Relaxed structures from a DFT study of these cases:
- Ni (Fm-3m)
- pseudomorphic Ni on Ir(110)

They can include metastable forms and reference structures, such as a clean host or a free molecule. Learned potentials proposed many of the starting structures, and made any amorphous part.

Whole layers (Ir11Ni, net moment 1.9 μB), relaxed in r2SCAN+rVV10 with the first 3 atoms held:
12
Lattice="2.7111 0 0 0 3.834 0 0 0 35.6" pbc="T T F"
Ir 0 0 2
Ir 1.355 1.917 3.355
Ir 0 0 4.711
Ir 1.355 1.917 6.077
Ir 0 0 7.398
Ir 1.355 1.917 8.766
Ir 0 0 10.128
Ir 1.355 1.917 11.468
Ir 0 0 12.831
Ir 1.355 1.917 14.188
Ir 0 0 15.547
Ni 1.355 1.917 16.653

Whole layers (Ir11Ni, net moment 0.5 μB), relaxed in PBEsol with the first 3 atoms held:
12
Lattice="2.7085 0 0 0 3.8304 0 0 0 35.5665" pbc="T T F"
Ir 0 0 1.998
Ir 1.354 1.915 3.352
Ir 0 0 4.707
Ir 1.354 1.915 6.063
Ir 0 0 7.393
Ir 1.354 1.915 8.754
Ir 0 0 10.117
Ir 1.354 1.915 11.469
Ir 0 0 12.816
Ir 1.354 1.915 14.156
Ir 0 0 15.531
Ni 1.354 1.915 16.602

Whole layers (Ir11Ni, net moment 0.6 μB), relaxed in rev-vdW-DF2 with the first 3 atoms held:
12
Lattice="2.7288 0 0 0 3.8591 0 0 0 35.8332" pbc="T T F"
Ir 0 0 2.013
Ir 1.364 1.93 3.377
Ir 0 0 4.742
Ir 1.364 1.93 6.11
Ir 0 0 7.449
Ir 1.364 1.93 8.821
Ir 0 0 10.193
Ir 1.364 1.93 11.556
Ir 0 0 12.911
Ir 1.364 1.93 14.264
Ir 0 0 15.647
Ni 1.364 1.93 16.737

Whole layers (Ir11Ni, net moment 1 μB), relaxed in RPBE with the first 3 atoms held:
12
Lattice="2.7481 0 0 0 3.8864 0 0 0 36.0866" pbc="T T F"
Ir 0 0 2.027
Ir 1.374 1.943 3.401
Ir 0 0 4.775
Ir 1.374 1.943 6.156
Ir 0 0 7.5
Ir 1.374 1.943 8.883
Ir 0 0 10.265
Ir 1.374 1.943 11.634
Ir 0 0 13
Ir 1.374 1.943 14.369
Ir 0 0 15.753
Ni 1.374 1.943 16.872

Whole layers (Ir11Ni2, net moment 0.9 μB), relaxed in PBEsol with the first 3 atoms held:
13
Lattice="2.7085 0 0 0 3.8304 0 0 0 35.5665" pbc="T T F"
Ir 0 0 1.998
Ir 1.354 1.915 3.352
Ir 0 0 4.707
Ir 1.354 1.915 6.065
Ir 0 0 7.382
Ir 1.354 1.915 8.762
Ir 2.708 0 10.103
Ir 1.353 1.915 11.458
Ir 2.707 0 12.828
Ir 1.354 1.915 14.179
Ir 0.001 0 15.501
Ni 1.355 1.915 16.777
Ni 2.706 0 17.823

Whole layers (Ir11Ni2, net moment 1 μB), relaxed in rev-vdW-DF2 with the first 3 atoms held:
13
Lattice="2.7288 0 0 0 3.8591 0 0 0 35.8332" pbc="T T F"
Ir 0 0 2.013
Ir 1.364 1.93 3.377
Ir 0 0 4.742
Ir 1.365 1.93 6.113
Ir 0 0 7.438
Ir 1.365 1.93 8.83
Ir 0.001 0 10.18
Ir 1.365 1.93 11.544
Ir 0 0 12.926
Ir 1.365 1.93 14.286
Ir 0.001 0 15.62
Ni 1.365 1.93 16.908
Ni 0 0 17.971

Whole layers (Ir11Ni2, net moment 1.2 μB), relaxed in RPBE with the first 3 atoms held:
13
Lattice="2.7481 0 0 0 3.8864 0 0 0 36.0866" pbc="T T F"
Ir 0 0 2.027
Ir 1.374 1.943 3.401
Ir 0 0 4.775
Ir 1.374 1.943 6.157
Ir 2.747 0 7.489
Ir 1.372 1.943 8.892
Ir 2.745 0 10.251
Ir 1.37 1.943 11.623
Ir 2.745 0 13.015
Ir 1.372 1.943 14.386
Ir 2.747 0 15.731
Ni 1.376 1.943 17.038
Ni 0.007 0 18.119

Whole layers (Ir11Ni2, net moment 1.2 μB), relaxed in r2SCAN+rVV10 with the first 3 atoms held:
13
Lattice="2.7111 0 0 0 3.834 0 0 0 35.6" pbc="T T F"
Ir 0 0 2
Ir 1.355 1.917 3.355
Ir 0 0 4.711
Ir 1.355 1.917 6.076
Ir 2.71 0 7.393
Ir 1.354 1.917 8.77
Ir 2.709 0 10.117
Ir 1.353 1.917 11.466
Ir 2.707 0 12.834
Ir 1.352 1.917 14.204
Ir 2.707 0 15.533
Ni 1.352 1.917 16.801
Ni 2.708 0 17.894

Whole layers (Ir11Ni2, net moment 2.3 μB), relaxed in r2SCAN+rVV10 with the first 3 atoms held:
13
Lattice="2.7111 0 0 0 3.834 0 0 0 35.6" pbc="T T F"
Ir 0 0 2
Ir 1.355 1.917 3.355
Ir 0 0 4.711
Ir 1.355 1.917 6.075
Ir 0 0 7.392
Ir 1.355 1.917 8.772
Ir 0 0 10.124
Ir 1.355 1.917 11.46
Ir 0 0 12.853
Ir 1.355 1.917 14.159
Ir 0 0 15.582
Ni 1.355 1.917 16.648
Ni 1.355 0 17.87

Whole layers (Ir11Ni2, net moment 1.9 μB), relaxed in r2SCAN+rVV10 with the first 3 atoms held:
13
Lattice="2.7111 0 0 0 3.834 0 0 0 35.6" pbc="T T F"
Ir 0 0 2
Ir 1.355 1.917 3.355
Ir 0 0 4.711
Ir 1.355 1.917 6.077
Ir 0 0 7.387
Ir 1.355 1.917 8.777
Ir 0 0 10.113
Ir 1.355 1.917 11.462
Ir 0 0 12.835
Ir 1.355 1.917 14.195
Ir 0 0 15.482
Ni 0 1.917 17.063
Ni 1.355 0 17.587

Whole layers (Ir11Ni2, net moment 1.2 μB), relaxed in r2SCAN+rVV10 with the first 3 atoms held:
13
Lattice="2.7111 0 0 0 3.834 0 0 0 35.6" pbc="T T F"
Ir 0 0 2
Ir 1.355 1.917 3.355
Ir 0 0 4.711
Ir 1.355 1.917 6.078
Ir 0 0 7.388
Ir 1.355 1.917 8.777
Ir 0 0 10.116
Ir 1.355 1.917 11.467
Ir 0 0 12.831
Ir 1.355 1.917 14.213
Ir 0 0 15.47
Ni 0 1.917 16.893
Ni 0 0 18.027

Whole layers (Ir11Ni3, net moment 1.9 μB), relaxed in PBEsol with the first 3 atoms held:
14
Lattice="2.7085 0 0 0 3.8304 0 0 0 35.5665" pbc="T T F"
Ir 0 0 1.998
Ir 1.354 1.915 3.352
Ir 0 0 4.707
Ir 1.354 1.915 6.067
Ir 0 0 7.384
Ir 1.354 1.915 8.755
Ir 0 0 10.115
Ir 1.355 1.915 11.451
Ir 0 0 12.822
Ir 1.354 1.915 14.19
Ir 2.708 0 15.508
Ni 1.356 1.915 16.695
Ni 2.663 0 18.014
Ni 1.29 1.915 18.927

Whole layers (Ir11Ni3, net moment 2 μB), relaxed in rev-vdW-DF2 with the first 3 atoms held:
14
Lattice="2.7288 0 0 0 3.8591 0 0 0 35.8332" pbc="T T F"
Ir 0 0 2.013
Ir 1.364 1.93 3.377
Ir 0 0 4.742
Ir 1.364 1.93 6.115
Ir 0 0 7.44
Ir 1.364 1.93 8.821
Ir 2.729 0 10.192
Ir 1.364 1.93 11.537
Ir 2.729 0 12.919
Ir 1.364 1.93 14.297
Ir 2.729 0 15.626
Ni 1.364 1.93 16.826
Ni 0.003 0 18.155
Ni 1.369 1.929 19.085

Whole layers (Ir11Ni3, net moment 2.2 μB), relaxed in RPBE with the first 3 atoms held:
14
Lattice="2.7481 0 0 0 3.8864 0 0 0 36.0866" pbc="T T F"
Ir 0 0 2.027
Ir 1.374 1.943 3.401
Ir 0 0 4.775
Ir 1.374 1.943 6.159
Ir 0.001 0 7.491
Ir 1.375 1.943 8.884
Ir 0.002 0 10.264
Ir 1.376 1.943 11.618
Ir 0.002 0 13.009
Ir 1.376 1.943 14.399
Ir 0.002 0 15.732
Ni 1.377 1.943 16.969
Ni 2.747 0 18.3
Ni 1.371 1.943 19.269

Whole layers (Ir11Ni3, net moment 3 μB), relaxed in r2SCAN+rVV10 with the first 3 atoms held:
14
Lattice="2.7111 0 0 0 3.834 0 0 0 35.6" pbc="T T F"
Ir 0 0 2
Ir 1.355 1.917 3.355
Ir 0 0 4.711
Ir 1.356 1.917 6.075
Ir 0 0 7.394
Ir 1.356 1.917 8.765
Ir 0.001 0 10.126
Ir 1.356 1.917 11.462
Ir 0.001 0 12.847
Ir 1.357 1.917 14.169
Ir 0.001 3.834 15.573
Ni 1.356 1.917 16.64
Ni 1.355 3.834 17.973
Ni 0.001 1.917 18.574

Whole layers (Ir11Ni3, net moment 2 μB), relaxed in PBEsol with the first 3 atoms held:
14
Lattice="2.7085 0 0 0 3.8304 0 0 0 35.5665" pbc="T T F"
Ir 0 0 1.998
Ir 1.354 1.915 3.352
Ir 0 0 4.707
Ir 1.355 1.915 6.067
Ir 0.001 3.83 7.387
Ir 1.356 1.915 8.757
Ir 0.002 3.83 10.117
Ir 1.356 1.915 11.451
Ir 0.002 3.83 12.834
Ir 1.357 1.914 14.158
Ir 0.003 3.829 15.549
Ni 1.358 1.914 16.616
Ni 1.357 3.83 17.973
Ni 0.003 1.914 18.573

Whole layers (Ir11Ni3, net moment 2 μB), relaxed in rev-vdW-DF2 with the first 3 atoms held:
14
Lattice="2.7288 0 0 0 3.8591 0 0 0 35.8332" pbc="T T F"
Ir 0 0 2.013
Ir 1.364 1.93 3.377
Ir 0 0 4.742
Ir 1.364 1.93 6.114
Ir 0 0 7.441
Ir 1.364 1.929 8.823
Ir 0 0 10.193
Ir 1.364 1.929 11.536
Ir 0 0 12.93
Ir 1.364 1.929 14.264
Ir 0 3.859 15.664
Ni 1.365 1.929 16.746
Ni 1.364 3.859 18.119
Ni 0 1.929 18.733

Whole layers (Ir11Ni3, net moment 2.1 μB), relaxed in RPBE with the first 3 atoms held:
14
Lattice="2.7481 0 0 0 3.8864 0 0 0 36.0866" pbc="T T F"
Ir 0 0 2.027
Ir 1.374 1.943 3.401
Ir 0 0 4.775
Ir 1.374 1.943 6.159
Ir 0 0 7.493
Ir 1.374 1.943 8.885
Ir 2.748 0 10.266
Ir 1.374 1.943 11.617
Ir 2.748 0 13.02
Ir 1.373 1.943 14.367
Ir 2.747 0 15.767
Ni 1.373 1.943 16.88
Ni 1.373 0 18.278
Ni 2.747 1.943 18.92

Whole layers (Ir11Ni3, net moment 3 μB), relaxed in r2SCAN+rVV10 with the first 3 atoms held:
14
Lattice="2.7111 0 0 0 3.834 0 0 0 35.6" pbc="T T F"
Ir 0 0 2
Ir 1.355 1.917 3.355
Ir 0 0 4.711
Ir 1.356 1.917 6.076
Ir 0.002 0 7.396
Ir 1.359 1.917 8.767
Ir 0.004 0 10.129
Ir 1.36 1.917 11.467
Ir 0.004 0 12.852
Ir 1.36 1.917 14.172
Ir 0.005 0 15.573
Ni 1.36 1.917 16.645
Ni 1.361 0 17.972
Ni 0.005 1.917 18.645

Whole layers (Ir11Ni3, net moment 3.3 μB), relaxed in r2SCAN+rVV10 with the first 3 atoms held:
14
Lattice="2.7111 0 0 0 3.834 0 0 0 35.6" pbc="T T F"
Ir 0 0 2
Ir 1.355 1.917 3.355
Ir 0 0 4.711
Ir 1.355 1.917 6.074
Ir 0 0 7.395
Ir 1.355 1.917 8.764
Ir 0 0 10.124
Ir 1.355 1.917 11.462
Ir 0 0 12.848
Ir 1.355 1.917 14.173
Ir 0 0 15.58
Ni 1.355 1.917 16.656
Ni 1.355 0 17.886
Ni 1.355 1.917 19.066

Whole layers (Ir11Ni3, net moment 2.7 μB), relaxed in r2SCAN+rVV10 with the first 3 atoms held:
14
Lattice="2.7111 0 0 0 3.834 0 0 0 35.6" pbc="T T F"
Ir 0 0 2
Ir 1.355 1.917 3.355
Ir 0 0 4.711
Ir 1.355 1.917 6.077
Ir 0 0 7.391
Ir 1.355 1.917 8.777
Ir 0 0 10.115
Ir 1.355 1.917 11.472
Ir 0 0 12.834
Ir 1.355 1.917 14.195
Ir 0 0 15.474
Ni 0 1.917 17.053
Ni 1.355 0 17.642
Ni 1.355 1.917 19.029

Whole layers (Ir11Ni3, net moment 2.9 μB), relaxed in r2SCAN+rVV10 with the first 3 atoms held:
14
Lattice="2.7111 0 0 0 3.834 0 0 0 35.6" pbc="T T F"
Ir 0 0 2
Ir 1.355 1.917 3.355
Ir 0 0 4.711
Ir 1.355 1.917 6.077
Ir 0 0 7.391
Ir 1.355 1.917 8.773
Ir 0 0 10.118
Ir 1.355 1.917 11.472
Ir 0 0 12.82
Ir 1.355 1.917 14.225
Ir 0 0 15.453
Ni 0 1.917 16.861
Ni 0 0 18.226
Ni 1.355 1.917 18.733

Whole layers (Ir11Ni3, net moment 2.8 μB), relaxed in r2SCAN+rVV10 with the first 3 atoms held:
14
Lattice="2.7111 0 0 0 3.834 0 0 0 35.6" pbc="T T F"
Ir 0 0 2
Ir 1.355 1.917 3.355
Ir 0 0 4.711
Ir 1.355 1.917 6.077
Ir 0 0 7.394
Ir 1.355 1.917 8.775
Ir 0 0 10.117
Ir 1.355 1.917 11.477
Ir 0 0 12.819
Ir 1.355 1.917 14.226
Ir 0 0 15.47
Ni 0 1.917 16.893
Ni 0 0 18.086
Ni 0 1.917 19.245

Whole layers (Ir11Ni3, net moment 3.5 μB), relaxed in r2SCAN+rVV10 with the first 3 atoms held:
14
Lattice="2.7111 0 0 0 3.834 0 0 0 35.6" pbc="T T F"
Ir 0 0 2
Ir 1.355 1.917 3.355
Ir 0 0 4.711
Ir 1.357 1.917 6.076
Ir 0.003 3.833 7.397
Ir 1.36 1.916 8.766
Ir 0.005 3.832 10.125
Ir 1.361 1.915 11.472
Ir 0.006 3.832 12.832
Ir 1.362 1.915 14.205
Ir 0.006 3.832 15.541
Ni 1.362 1.915 16.736
Ni 0.007 3.832 18.046
Ni 1.363 1.915 19.01

Whole layers (Ir11Ni, net moment 2.8 μB), relaxed in r2SCAN+rVV10 with the first 3 atoms held:
12
Lattice="2.7111 0 0 0 3.834 0 0 0 35.6" pbc="T T F"
Ir 0 0 2
Ir 1.355 1.917 3.355
Ir 0 0 4.711
Ir 1.355 1.917 6.067
Ir 0 0 7.407
Ir 1.355 1.917 8.752
Ir 0 0 10.118
Ir 1.355 1.917 11.49
Ir 0 0 12.844
Ir 1.355 1.917 14.16
Ni 0 0 15.572
Ir 1.355 1.917 16.629

Whole layers (Ir11Ni), relaxed in PBEsol with the first 3 atoms held:
12
Lattice="2.7085 0 0 0 3.8304 0 0 0 35.5665" pbc="T T F"
Ir 0 0 1.998
Ir 1.354 1.915 3.352
Ir 0 0 4.707
Ir 1.354 1.915 6.057
Ir 0 0 7.396
Ir 1.354 1.915 8.741
Ir 0 0 10.109
Ir 1.354 1.915 11.474
Ir 0 0 12.825
Ir 1.354 1.915 14.156
Ni 0 0 15.498
Ir 1.354 1.915 16.601

Whole layers (Ir11Ni), relaxed in rev-vdW-DF2 with the first 3 atoms held:
12
Lattice="2.7288 0 0 0 3.8591 0 0 0 35.8332" pbc="T T F"
Ir 0 0 2.013
Ir 1.364 1.93 3.377
Ir 0 0 4.742
Ir 1.364 1.93 6.105
Ir 0 0 7.453
Ir 1.364 1.93 8.807
Ir 0 0 10.186
Ir 1.364 1.93 11.562
Ir 0 0 12.922
Ir 1.364 1.93 14.265
Ni 0 0 15.621
Ir 1.364 1.93 16.731

Whole layers (Ir11Ni, net moment 1.2 μB), relaxed in RPBE with the first 3 atoms held:
12
Lattice="2.7481 0 0 0 3.8864 0 0 0 36.0866" pbc="T T F"
Ir 0 0 2.027
Ir 1.374 1.943 3.401
Ir 0 0 4.775
Ir 1.374 1.943 6.149
Ir 2.748 0 7.505
Ir 1.373 1.943 8.869
Ir 2.747 0 10.255
Ir 1.373 1.943 11.646
Ir 2.746 0 13.015
Ir 1.373 1.943 14.355
Ni 2.747 0 15.779
Ir 1.373 1.943 16.854
